Relaxed crystal structures

Ba2SrO3 (P-3m1), relaxed in r2SCAN:
{"group": "P-3m1", "cell": {"a": 3.822, "c": 9.418}, "sites": [["Ba", "2d", "1/3", "2/3", 0.3265], ["Sr", "1a", 0, 0, 0], ["O", "1b", 0, 0, 0.5], ["O", "2d", "1/3", "2/3", 0.8467]]}

Ra2CaO3 (P-3m1), relaxed in r2SCAN:
{"group": "P-3m1", "cell": {"a": 3.809, "c": 9.541}, "sites": [["Ra", "2d", "1/3", "2/3", 0.3179], ["Ca", "1a", 0, 0, 0], ["O", "1b", 0, 0, 0.5], ["O", "2d", "1/3", "2/3", 0.8638]]}

Ba2MgO3 (P-3m1), relaxed in r2SCAN:
{"group": "P-3m1", "cell": {"a": 3.597, "c": 9.06}, "sites": [["Ba", "2d", "1/3", "2/3", 0.3114], ["Mg", "1a", 0, 0, 0], ["O", "1b", 0, 0, 0.5], ["O", "2d", "1/3", "2/3", 0.8753]]}
